Relaxed structures from a DFT study of Al on C's site at the single Shockley stacking fault (4,2) on (0001) in SiC (P63mc)

They can include metastable forms and reference structures, such as a clean host or a free molecule. Learned potentials proposed many of the starting structures, and made any amorphous part.

A guest at one site (AlC143Si144, charge -1), relaxed in r2SCAN:
288
Lattice="9.2357 -5.3322 0 0 10.6644 0 -1.5393 -0.8887 30.214" pbc="T T T"
Si 4.618 -2.667 0.003
Si 7.697 -2.667 0.003
Si 0 -0.001 0.003
Si 3.079 -0.001 0.003
Si 6.157 -0.001 0.003
Si 1.539 2.665 0.003
Si 4.618 2.665 0.003
Si 7.696 2.666 0.003
Si 0 5.332 0.003
Si 3.079 5.332 0.003
Si 6.157 5.331 0.003
Si 1.539 7.998 0.003
C 4.618 -2.667 1.894
C 7.697 -2.667 1.894
C 0 -0.001 1.894
C 3.079 -0.001 1.894
C 6.157 -0.001 1.894
C 1.539 2.665 1.894
C 4.618 2.665 1.894
C 7.696 2.666 1.894
C 0 5.332 1.894
C 3.079 5.332 1.894
C 6.157 5.332 1.894
C 1.539 7.998 1.894
Si 6.157 -3.555 2.517
Si 1.54 -0.889 2.517
Si 4.618 -0.889 2.517
Si 7.697 -0.889 2.517
Si 0 1.777 2.517
Si 3.079 1.777 2.517
Si 6.157 1.777 2.517
Si 1.539 4.443 2.517
Si 4.618 4.443 2.517
Si 7.697 4.443 2.518
Si 0 7.109 2.517
Si 3.079 7.109 2.517
C 6.157 -3.555 4.401
C 1.54 -0.889 4.401
C 4.618 -0.889 4.4
C 7.697 -0.889 4.4
C 0 1.777 4.401
C 3.079 1.777 4.401
C 6.157 1.777 4.4
C 1.539 4.443 4.4
C 4.618 4.443 4.4
C 7.696 4.443 4.401
C 0 7.109 4.401
C 3.079 7.109 4.4
Si 7.697 -4.444 5.028
Si 3.079 -1.778 5.028
Si 6.158 -1.777 5.027
Si 1.54 0.888 5.028
Si 4.618 0.888 5.027
Si 7.696 0.888 5.027
Si 0 3.555 5.028
Si 3.078 3.555 5.027
Si 6.157 3.554 5.028
Si 1.54 6.22 5.027
Si 4.618 6.22 5.027
Si 0 8.886 5.028
C 7.696 -4.444 6.909
C 3.08 -1.779 6.909
C 6.158 -1.777 6.908
C 1.54 0.888 6.909
C 4.619 0.887 6.908
C 7.695 0.888 6.908
C 0 3.556 6.909
C 3.078 3.555 6.908
C 6.156 3.553 6.909
C 1.541 6.221 6.908
C 4.617 6.219 6.908
C 0 8.886 6.909
Si 4.622 -2.669 7.541
Si 7.696 -2.665 7.542
Si 0 -0.001 7.543
Si 3.08 -0.001 7.542
Si 6.157 -0.001 7.546
Si 1.54 2.667 7.542
Si 4.614 2.663 7.541
Si 7.696 2.665 7.542
Si 0 5.336 7.541
Si 3.079 5.332 7.546
Si 6.156 5.331 7.542
Si 1.54 7.997 7.542
C 4.627 -2.672 9.423
C 7.698 -2.664 9.427
C 0 -0.001 9.428
C 3.08 -0.003 9.427
C 6.157 -0.001 9.435
C 1.538 2.668 9.427
C 4.609 2.66 9.423
C 7.694 2.665 9.427
C 0 5.342 9.423
C 3.079 5.332 9.435
C 6.156 5.329 9.427
C 1.542 7.997 9.427
Si 3.09 -1.785 10.046
Si 6.146 3.548 10.046
Si 0 3.567 10.046
Si 7.694 -4.443 10.054
Si 6.16 -1.779 10.064
Si 1.542 0.889 10.054
Si 4.615 0.886 10.064
Si 7.696 0.891 10.064
Si 3.076 3.553 10.064
Si 1.54 6.224 10.064
Si 4.621 6.218 10.064
Si 0 8.884 10.054
C 7.694 -4.443 11.931
C 3.101 -1.791 11.912
C 6.163 -1.779 11.947
C 1.542 0.89 11.931
C 4.614 0.884 11.947
C 7.695 0.893 11.947
C 6.135 3.541 11.912
C 0 3.58 11.912
C 3.073 3.553 11.947
C 1.541 6.226 11.947
C 4.622 6.216 11.947
C 0 8.883 11.931
Si 1.568 -0.906 12.533
Si 0 1.809 12.533
Si 7.668 4.427 12.533
Si 6.161 -3.558 12.583
Si 4.621 -0.895 12.578
Si 7.7 -0.884 12.578
Si 3.075 1.774 12.583
Si 6.151 1.777 12.578
Si 1.537 4.448 12.578
Si 4.615 4.438 12.578
Si 0 7.114 12.583
Si 3.085 7.109 12.578
C 1.597 -0.923 14.379
C 0 1.843 14.379
C 7.639 4.41 14.379
C 6.161 -3.557 14.473
C 4.623 -0.894 14.464
C 7.698 -0.882 14.464
C 3.075 1.775 14.473
C 6.151 1.774 14.464
C 1.538 4.45 14.464
C 4.613 4.438 14.464
C 0 7.113 14.473
C 3.085 7.107 14.464
Si 0 -0.001 14.782
Si 4.619 -2.667 15.106
Si 7.698 -2.661 15.101
Si 3.083 -0.004 15.101
Si 6.157 -0.001 15.099
Si 1.538 2.671 15.101
Si 4.618 2.665 15.106
Si 7.691 2.664 15.101
Si 0 5.332 15.106
Si 3.079 5.332 15.099
Si 6.153 5.328 15.101
Si 1.545 7.996 15.101
C 4.612 -2.663 16.997
C 7.651 -2.582 16.993
Al 0 -0.001 16.96
C 3.176 -0.004 16.993
C 6.158 -0.001 16.984
C 7.645 2.583 16.993
C 4.624 2.669 16.997
C 1.585 2.751 16.993
C 0 5.324 16.997
C 3.079 5.332 16.984
C 6.061 5.328 16.993
C 1.591 7.916 16.993
Si 3.075 -1.776 17.632
Si 6.131 -1.743 17.622
Si 7.679 0.848 17.622
Si 4.662 0.893 17.622
Si 0 3.55 17.632
Si 3.105 3.589 17.622
Si 6.161 3.556 17.632
Si 1.557 6.18 17.622
Si 4.575 6.225 17.622
Si 7.467 -4.312 17.721
Si 1.769 1.021 17.721
Si 0 8.622 17.721
C 3.071 -1.773 19.538
C 6.148 -1.769 19.53
C 4.631 0.892 19.53
C 7.694 0.875 19.53
C 0 3.545 19.538
C 3.088 3.563 19.53
C 6.166 3.559 19.538
C 1.543 6.208 19.53
C 4.605 6.224 19.53
C 7.646 -4.415 19.606
C 1.59 0.917 19.606
C 0 8.828 19.606
Si 4.613 -2.664 20.149
Si 0 -0.001 20.116
Si 4.623 2.668 20.15
Si 0 5.326 20.149
Si 7.683 -2.652 20.178
Si 3.099 0.004 20.178
Si 6.157 -0.001 20.157
Si 7.691 2.646 20.178
Si 1.554 2.681 20.178
Si 3.079 5.332 20.157
Si 6.137 5.336 20.178
Si 1.546 7.978 20.178
C 4.62 -2.668 22.048
C 0 -0.001 22.035
C 4.616 2.664 22.048
C 0 5.334 22.048
C 7.696 -2.654 22.065
C 3.09 -0.006 22.065
C 6.157 -0.001 22.053
C 1.54 2.678 22.065
C 7.686 2.658 22.065
C 3.079 5.332 22.053
C 6.146 5.326 22.065
C 1.55 7.991 22.065
Si 6.157 -3.555 22.677
Si 1.539 -0.889 22.671
Si 4.623 -0.894 22.683
Si 7.698 -0.883 22.683
Si 0 1.776 22.671
Si 3.079 1.777 22.677
Si 6.151 1.775 22.683
Si 1.538 4.45 22.683
Si 4.613 4.438 22.683
Si 7.697 4.443 22.671
Si 0 7.109 22.677
Si 3.085 7.107 22.683
C 6.157 -3.555 24.574
C 1.539 -0.889 24.57
C 4.621 -0.892 24.578
C 7.697 -0.885 24.578
C 0 1.776 24.57
C 3.079 1.777 24.574
C 6.153 1.775 24.578
C 1.539 4.447 24.578
C 4.615 4.44 24.578
C 7.697 4.443 24.57
C 0 7.109 24.574
C 3.083 7.108 24.578
Si 4.62 -2.668 25.195
Si 7.697 -2.666 25.189
Si 0 -0.001 25.188
Si 3.079 -0.002 25.189
Si 6.157 -0.001 25.196
Si 1.539 2.666 25.189
Si 4.616 2.664 25.195
Si 7.696 2.666 25.189
Si 0 5.334 25.195
Si 3.079 5.332 25.196
Si 6.157 5.33 25.189
Si 1.541 7.998 25.189
C 4.619 -2.667 27.083
C 7.697 -2.667 27.08
C 0 -0.001 27.079
C 3.079 -0.001 27.08
C 6.157 -0.001 27.084
C 1.539 2.666 27.08
C 4.617 2.665 27.083
C 7.696 2.666 27.08
C 0 5.333 27.083
C 3.079 5.332 27.084
C 6.157 5.331 27.08
C 1.54 7.998 27.08
Si 7.697 -4.444 27.701
Si 3.079 -1.778 27.702
Si 6.158 -1.778 27.703
Si 1.539 0.888 27.7
Si 4.617 0.888 27.703
Si 7.696 0.889 27.703
Si 0 3.554 27.702
Si 3.078 3.554 27.703
Si 6.157 3.554 27.702
Si 1.54 6.221 27.703
Si 4.619 6.22 27.703
Si 0 8.887 27.701
C 7.697 -4.444 29.588
C 3.079 -1.778 29.589
C 6.158 -1.778 29.59
C 1.539 0.888 29.588
C 4.618 0.888 29.59
C 7.697 0.889 29.59
C 0 3.554 29.589
C 3.078 3.554 29.59
C 6.157 3.554 29.589
C 1.539 6.221 29.59
C 4.618 6.22 29.59
C 0 8.887 29.588

A guest at one site (AlC143Si144, charge -1), relaxed in r2SCAN:
288
Lattice="9.2357 -5.3322 0 0 10.6644 0 -1.5393 -0.8887 30.214" pbc="T T T"
Si 4.618 -2.666 -0.002
Si 7.697 -2.667 -0.002
Si 0 -0.001 -0.001
Si 3.079 0 -0.001
Si 6.157 0 -0.001
Si 1.539 2.665 -0.001
Si 4.618 2.666 -0.001
Si 7.696 2.666 -0.002
Si 0 5.331 -0.002
Si 3.079 5.332 -0.001
Si 6.157 5.331 -0.002
Si 1.539 7.998 -0.002
C 4.618 -2.666 1.887
C 7.697 -2.666 1.887
C 0 0 1.888
C 3.078 0 1.888
C 6.157 0 1.888
C 1.539 2.666 1.888
C 4.618 2.666 1.888
C 7.696 2.666 1.887
C 0 5.331 1.887
C 3.079 5.332 1.888
C 6.157 5.332 1.887
C 1.54 7.998 1.887
Si 6.157 -3.555 2.51
Si 1.539 -0.889 2.513
Si 4.618 -0.889 2.513
Si 7.696 -0.889 2.512
Si 0 1.777 2.513
Si 3.079 1.777 2.513
Si 6.157 1.777 2.513
Si 1.539 4.443 2.513
Si 4.618 4.443 2.513
Si 7.696 4.443 2.512
Si 0 7.109 2.51
Si 3.079 7.109 2.512
C 6.157 -3.555 4.389
C 1.539 -0.89 4.395
C 4.618 -0.89 4.395
C 7.696 -0.889 4.394
C -0.001 1.777 4.395
C 3.079 1.777 4.395
C 6.158 1.777 4.395
C 1.539 4.444 4.395
C 4.618 4.444 4.395
C 7.697 4.443 4.394
C 0 7.109 4.389
C 3.079 7.109 4.394
Si 7.694 -4.443 5.022
Si 3.079 -1.779 5.024
Si 6.157 -1.78 5.022
Si 1.539 0.888 5.024
Si 4.618 0.888 5.024
Si 7.699 0.889 5.022
Si -0.001 3.555 5.024
Si 3.079 3.555 5.024
Si 6.158 3.555 5.024
Si 1.537 6.222 5.022
Si 4.62 6.222 5.022
Si 0 8.884 5.022
C 7.691 -4.443 6.9
C 3.079 -1.78 6.904
C 6.159 -1.782 6.9
C 1.536 0.887 6.903
C 4.621 0.887 6.903
C 7.701 0.89 6.9
C -0.002 3.556 6.904
C 3.079 3.558 6.903
C 6.159 3.556 6.904
C 1.536 6.224 6.9
C 4.621 6.224 6.9
C -0.002 8.882 6.9
Si 4.619 -2.665 7.543
Si 7.697 -2.668 7.543
Si -0.011 -0.006 7.528
Si 3.079 -0.003 7.536
Si 6.168 -0.006 7.528
Si 1.537 2.667 7.536
Si 4.62 2.667 7.536
Si 7.696 2.664 7.543
Si 0.002 5.332 7.543
Si 3.079 5.344 7.528
Si 6.155 5.332 7.543
Si 1.538 8 7.543
C 4.62 -2.661 9.433
C 7.7 -2.671 9.433
C -0.023 -0.013 9.4
C 3.079 -0.003 9.418
C 6.18 -0.013 9.4
C 1.537 2.667 9.418
C 4.62 2.667 9.418
C 7.693 2.661 9.433
C 0.006 5.332 9.433
C 6.152 5.332 9.433
C 3.079 5.358 9.4
C 1.537 8.003 9.433
Si 1.512 0.873 10.019
Si 4.645 0.873 10.019
Si 3.079 3.586 10.019
Si 7.693 -4.449 10.063
Si 3.079 -1.773 10.066
Si 6.164 -1.778 10.063
Si 7.7 0.883 10.063
Si 0.004 3.552 10.066
Si 6.153 3.552 10.066
Si 1.542 6.227 10.063
Si 4.615 6.227 10.063
Si -0.006 8.886 10.063
C 7.691 -4.448 11.948
C 6.164 -1.781 11.948
C 1.485 0.857 11.866
C 4.673 0.857 11.866
C 7.703 0.884 11.948
C 3.079 3.618 11.866
C 1.54 6.228 11.948
C 4.617 6.228 11.948
C -0.006 8.884 11.948
C 3.079 -1.774 11.954
C 0.003 3.553 11.954
C 6.155 3.553 11.954
Si 3.079 1.777 12.289
Si 6.157 -3.555 12.587
Si 1.535 -0.891 12.584
Si 4.623 -0.891 12.584
Si 7.698 -0.889 12.589
Si -0.003 1.774 12.584
Si 6.161 1.774 12.584
Si 1.54 4.448 12.584
Si 4.618 4.448 12.584
Si 7.696 4.443 12.589
Si 0 7.109 12.587
Si 3.079 7.111 12.589
C 6.157 -3.555 14.477
C 1.489 -0.973 14.476
C 4.668 -0.972 14.476
C 7.69 -0.885 14.479
C -0.097 1.775 14.476
Al 3.079 1.777 14.471
C 6.255 1.776 14.476
C 7.703 4.447 14.479
C 1.492 4.528 14.476
C 4.666 4.528 14.476
C 0 7.109 14.477
C 3.079 7.102 14.479
Si 4.631 -2.707 15.104
Si 7.655 -2.657 15.105
Si 0.003 0.001 15.104
Si 6.154 0.002 15.104
Si 7.738 2.675 15.104
Si 3.079 5.328 15.104
Si -0.028 5.363 15.104
Si 6.186 5.364 15.104
Si 1.526 7.957 15.105
Si 3.079 -0.271 15.209
Si 1.305 2.801 15.208
Si 4.853 2.802 15.209
C 4.616 -2.68 17.008
C 7.686 -2.658 17.008
C 0.006 0.003 17.002
C 6.152 0.003 17.002
C 7.708 2.674 17.008
C -0.012 5.337 17.008
C 3.079 5.326 17.002
C 6.171 5.337 17.008
C 1.542 7.984 17.008
C 3.079 -0.058 17.094
C 1.49 2.694 17.093
C 4.668 2.695 17.093
Si 7.702 -4.434 17.633
Si 6.147 -1.778 17.633
Si 1.541 0.889 17.637
Si 4.617 0.889 17.637
Si 7.692 0.898 17.633
Si 3.079 3.553 17.637
Si 1.534 6.211 17.633
Si 4.624 6.211 17.633
Si 0.011 8.886 17.633
Si 3.079 -1.812 17.676
Si -0.029 3.571 17.676
Si 6.187 3.571 17.676
C 7.701 -4.438 19.536
C 6.15 -1.777 19.536
C 1.539 0.888 19.54
C 4.619 0.888 19.54
C 7.693 0.895 19.536
C 3.079 3.555 19.54
C 1.536 6.213 19.536
C 4.622 6.213 19.536
C 0.008 8.887 19.536
C 3.079 -1.803 19.566
C -0.021 3.567 19.565
C 6.179 3.567 19.565
Si 4.619 -2.676 20.164
Si 7.688 -2.663 20.164
Si 0.003 0.001 20.154
Si 3.079 -0.007 20.152
Si 6.155 0.001 20.154
Si 1.534 2.669 20.152
Si 4.624 2.669 20.152
Si 7.706 2.67 20.164
Si -0.007 5.337 20.164
Si 3.079 5.328 20.154
Si 6.166 5.337 20.164
Si 1.539 7.988 20.164
C 0 -0.001 22.046
C 3.079 -0.002 22.046
C 6.158 -0.001 22.046
C 1.538 2.666 22.046
C 4.62 2.666 22.046
C 3.079 5.332 22.046
C 4.621 -2.67 22.053
C 7.692 -2.668 22.053
C 7.701 2.664 22.053
C -0.001 5.336 22.053
C 6.159 5.336 22.053
C 1.537 7.994 22.053
Si 6.158 -3.555 22.681
Si 1.54 -0.89 22.671
Si 4.618 -0.89 22.671
Si 7.696 -0.889 22.674
Si 0 1.777 22.671
Si 3.079 1.777 22.668
Si 6.158 1.777 22.671
Si 1.539 4.443 22.671
Si 4.619 4.443 22.671
Si 7.697 4.443 22.674
Si 0 7.109 22.681
Si 3.079 7.108 22.674
C 6.157 -3.555 24.573
C 1.539 -0.889 24.567
C 4.618 -0.889 24.567
C 7.697 -0.889 24.569
C 0 1.777 24.567
C 3.079 1.777 24.565
C 6.158 1.777 24.567
C 1.54 4.443 24.567
C 4.618 4.443 24.567
C 7.697 4.443 24.569
C 0 7.109 24.573
C 3.079 7.109 24.569
Si 4.618 -2.666 25.188
Si 7.697 -2.667 25.188
Si 0 0 25.186
Si 3.079 0 25.185
Si 6.157 0 25.186
Si 1.54 2.665 25.185
Si 4.618 2.665 25.185
Si 7.696 2.666 25.188
Si 0 5.331 25.188
Si 3.079 5.331 25.186
Si 6.157 5.331 25.188
Si 1.54 7.998 25.188
C 4.618 -2.666 27.075
C 7.697 -2.667 27.075
C 0 0 27.074
C 3.079 0 27.073
C 6.157 0 27.074
C 1.54 2.665 27.073
C 4.618 2.665 27.073
C 7.696 2.666 27.075
C 0 5.331 27.075
C 3.079 5.332 27.074
C 6.157 5.331 27.075
C 1.54 7.998 27.075
Si 7.697 -4.444 27.697
Si 3.079 -1.777 27.698
Si 6.157 -1.778 27.697
Si 1.54 0.888 27.697
Si 4.618 0.888 27.697
Si 7.696 0.888 27.697
Si 0.001 3.554 27.698
Si 3.079 3.554 27.697
Si 6.157 3.554 27.698
Si 1.54 6.22 27.697
Si 4.618 6.22 27.697
Si 0 8.887 27.697
C 7.697 -4.444 29.583
C 3.079 -1.777 29.583
C 6.157 -1.778 29.582
C 1.539 0.888 29.583
C 4.618 0.888 29.582
C 7.696 0.888 29.583
C 0 3.554 29.583
C 3.079 3.554 29.582
C 6.157 3.554 29.583
C 1.539 6.22 29.582
C 4.618 6.22 29.583
C 0 8.887 29.583

A guest at one site (AlC143Si144, charge -1), relaxed in r2SCAN:
288
Lattice="9.2357 -5.3322 0 0 10.6644 0 -1.5393 -0.8887 30.214" pbc="T T T"
Si 4.618 -2.667 0.01
Si 7.697 -2.667 0.01
Si 0.001 -0.001 0.008
Si 3.079 -0.001 0.007
Si 6.158 -0.001 0.008
Si 1.54 2.665 0.007
Si 4.618 2.665 0.007
Si 7.696 2.665 0.01
Si 0.001 5.331 0.01
Si 3.079 5.331 0.008
Si 6.157 5.331 0.01
Si 1.54 7.998 0.01
C 4.618 -2.667 1.902
C 7.697 -2.667 1.902
C 0 -0.001 1.901
C 3.079 -0.001 1.9
C 6.158 -0.001 1.901
C 1.54 2.665 1.9
C 4.618 2.665 1.9
C 7.696 2.665 1.902
C 0.001 5.331 1.902
C 3.079 5.331 1.901
C 6.157 5.331 1.902
C 1.54 7.998 1.902
Si 6.158 -3.556 2.522
Si 1.54 -0.889 2.522
Si 4.618 -0.889 2.522
Si 7.697 -0.89 2.522
Si 0.001 1.777 2.522
Si 3.079 1.777 2.521
Si 6.157 1.777 2.522
Si 1.54 4.442 2.522
Si 4.618 4.442 2.522
Si 7.697 4.443 2.522
Si 0 7.109 2.522
Si 3.079 7.109 2.522
C 6.157 -3.556 4.407
C 1.54 -0.889 4.407
C 4.618 -0.889 4.407
C 7.697 -0.889 4.407
C 0.001 1.777 4.407
C 3.079 1.777 4.407
C 6.157 1.777 4.407
C 1.54 4.443 4.407
C 4.618 4.443 4.407
C 7.697 4.443 4.407
C 0 7.109 4.407
C 3.079 7.109 4.407
Si 7.697 -4.444 5.032
Si 3.079 -1.778 5.032
Si 6.157 -1.778 5.032
Si 1.54 0.888 5.032
Si 4.618 0.888 5.032
Si 7.697 0.888 5.032
Si 0.001 3.554 5.032
Si 3.079 3.554 5.032
Si 6.158 3.554 5.032
Si 1.54 6.22 5.032
Si 4.618 6.22 5.032
Si 0 8.886 5.032
C 7.696 -4.445 6.914
C 3.08 -1.778 6.914
C 6.158 -1.778 6.915
C 1.54 0.888 6.915
C 4.619 0.887 6.914
C 7.697 0.888 6.915
C 0.001 3.555 6.914
C 3.079 3.555 6.914
C 6.157 3.554 6.915
C 1.54 6.22 6.915
C 4.618 6.22 6.915
C 0 8.886 6.914
Si 4.619 -2.667 7.547
Si 7.698 -2.667 7.545
Si 0 -0.001 7.546
Si 3.079 -0.001 7.546
Si 6.158 -0.001 7.547
Si 1.54 2.666 7.546
Si 4.617 2.665 7.545
Si 7.696 2.665 7.547
Si 0 5.332 7.547
Si 3.079 5.332 7.547
Si 6.157 5.331 7.547
Si 1.54 7.998 7.545
C 4.62 -2.668 9.434
C 7.699 -2.668 9.43
C 0 -0.001 9.433
C 3.08 -0.001 9.433
C 6.159 -0.002 9.434
C 1.54 2.666 9.433
C 4.616 2.664 9.43
C 7.695 2.665 9.434
C 0.001 5.333 9.434
C 3.079 5.333 9.434
C 6.156 5.331 9.434
C 1.54 8 9.43
Si 7.696 -4.445 10.06
Si 3.08 -1.779 10.06
Si 6.162 -1.781 10.059
Si 1.54 0.888 10.06
Si 4.619 0.887 10.06
Si 7.697 0.888 10.065
Si 0.001 3.555 10.06
Si 3.079 3.555 10.06
Si 6.153 3.552 10.059
Si 1.54 6.225 10.059
Si 4.618 6.22 10.065
Si 0 8.886 10.06
C 7.696 -4.447 11.938
C 3.082 -1.778 11.938
C 6.166 -1.783 11.936
C 1.54 0.888 11.938
C 4.62 0.886 11.938
C 7.697 0.888 11.948
C 6.149 3.549 11.936
C 0.002 3.556 11.938
C 3.078 3.556 11.938
C 1.54 6.23 11.936
C 4.618 6.22 11.948
C -0.002 8.886 11.938
Si 6.161 -3.558 12.578
Si 1.54 -0.892 12.567
Si 4.629 -0.896 12.561
Si 7.7 -0.891 12.578
Si -0.001 1.778 12.567
Si 3.081 1.778 12.567
Si 6.154 1.775 12.578
Si 4.615 4.441 12.578
Si 7.686 4.436 12.56
Si 1.54 4.455 12.56
Si 0 7.113 12.578
Si 3.079 7.113 12.578
C 1.54 -0.892 14.442
C 4.64 -0.902 14.428
C -0.001 1.778 14.442
C 3.081 1.778 14.442
C 7.675 4.43 14.428
C 1.54 4.468 14.428
C 6.163 -3.56 14.462
C 7.703 -0.892 14.462
C 6.153 1.772 14.462
C 4.612 4.44 14.462
C -0.001 7.115 14.462
C 3.081 7.115 14.462
Si -0.025 -0.016 15.046
Si 3.105 -0.016 15.046
Si 1.54 2.695 15.046
Si 4.626 -2.668 15.091
Si 7.704 -2.671 15.097
Si 6.162 -0.007 15.091
Si 4.612 2.661 15.097
Si 7.69 2.664 15.091
Si 0.004 5.338 15.091
Si 3.076 5.338 15.091
Si 6.153 5.325 15.091
Si 1.54 8.005 15.097
C -0.052 -0.032 16.892
C 3.133 -0.032 16.892
C 1.54 2.727 16.892
C 4.629 -2.67 16.976
C 7.707 -2.673 16.987
C 6.166 -0.009 16.976
C 4.609 2.659 16.987
C 7.687 2.662 16.976
C 0.003 5.342 16.976
C 3.077 5.342 16.976
C 6.15 5.324 16.976
C 1.54 8.009 16.987
Si 1.54 0.888 17.317
Si 7.693 -4.458 17.616
Si 3.093 -1.775 17.616
Si 6.166 -1.783 17.621
Si 4.623 0.874 17.616
Si 7.697 0.888 17.619
Si 6.149 3.549 17.621
Si 0.011 3.564 17.616
Si 3.07 3.564 17.616
Si 1.54 6.23 17.621
Si 4.619 6.22 17.619
Si -0.013 8.889 17.616
C 7.6 -4.452 19.513
C 3.134 -1.858 19.513
C 6.171 -1.786 19.518
Al 1.541 0.887 19.521
C 4.715 0.88 19.513
C 7.697 0.888 19.515
C 6.145 3.546 19.518
C -0.041 3.641 19.513
C 3.121 3.641 19.513
C 1.54 6.234 19.518
C 4.618 6.22 19.515
C -0.054 8.806 19.513
Si 4.652 -2.698 20.143
Si 7.71 -2.674 20.137
Si 6.202 -0.014 20.143
Si 7.664 2.634 20.143
Si 4.606 2.658 20.137
Si 6.114 5.317 20.143
Si -0.009 5.376 20.143
Si 3.089 5.376 20.143
Si 1.54 8.012 20.137
Si -0.233 -0.136 20.255
Si 3.313 -0.137 20.255
Si 1.54 2.935 20.255
C 4.633 -2.673 22.046
C 7.704 -2.671 22.037
C 6.17 -0.011 22.046
C 4.612 2.661 22.037
C 7.683 2.66 22.046
C 0.003 5.346 22.046
C 3.077 5.346 22.046
C 6.146 5.321 22.046
C 1.54 8.005 22.037
C -0.049 -0.03 22.135
C 3.13 -0.03 22.135
C 1.54 2.723 22.135
Si 6.164 -3.566 22.671
Si 1.54 -0.889 22.678
Si 4.65 -0.908 22.716
Si 7.709 -0.89 22.671
Si 0.002 1.776 22.678
Si 3.079 1.776 22.678
Si 6.152 1.766 22.671
Si 4.607 4.442 22.671
Si 7.666 4.425 22.715
Si 1.54 4.478 22.715
Si -0.005 7.119 22.671
Si 3.085 7.119 22.671
C 6.163 -3.563 24.574
C 1.54 -0.89 24.58
C 4.641 -0.903 24.604
C 7.705 -0.891 24.574
C 0 1.777 24.58
C 3.08 1.777 24.58
C 6.153 1.77 24.574
C 4.61 4.442 24.574
C 7.675 4.43 24.604
C 1.54 4.468 24.604
C -0.003 7.116 24.574
C 3.083 7.116 24.574
Si 4.627 -2.673 25.202
Si 7.7 -2.669 25.193
Si -0.005 -0.004 25.192
Si 3.085 -0.004 25.192
Si 6.167 -0.005 25.202
Si 1.54 2.672 25.192
Si 4.616 2.663 25.193
Si 7.689 2.659 25.202
Si 0 5.341 25.202
Si 3.08 5.341 25.202
Si 6.149 5.327 25.202
Si 1.54 8.001 25.193
C 4.62 -2.672 27.093
C 7.697 -2.667 27.086
C -0.001 -0.002 27.086
C 3.081 -0.002 27.085
C 6.162 0 27.093
C 1.54 2.667 27.085
C 4.619 2.665 27.086
C 7.696 2.661 27.093
C -0.003 5.335 27.093
C 3.082 5.335 27.093
C 6.153 5.332 27.093
C 1.54 7.997 27.086
Si 7.696 -4.445 27.706
Si 3.08 -1.779 27.706
Si 6.159 -1.779 27.708
Si 1.54 0.888 27.703
Si 4.619 0.888 27.706
Si 7.697 0.888 27.716
Si 0 3.555 27.706
Si 3.079 3.555 27.706
Si 6.157 3.553 27.708
Si 1.54 6.221 27.708
Si 4.618 6.22 27.716
Si 0 8.885 27.706
C 7.697 -4.444 29.596
C 3.079 -1.779 29.596
C 6.158 -1.779 29.597
C 1.54 0.888 29.594
C 4.619 0.888 29.596
C 7.697 0.888 29.602
C 0 3.554 29.596
C 3.079 3.554 29.596
C 6.157 3.554 29.597
C 1.54 6.221 29.597
C 4.618 6.22 29.602
C 0.001 8.886 29.596
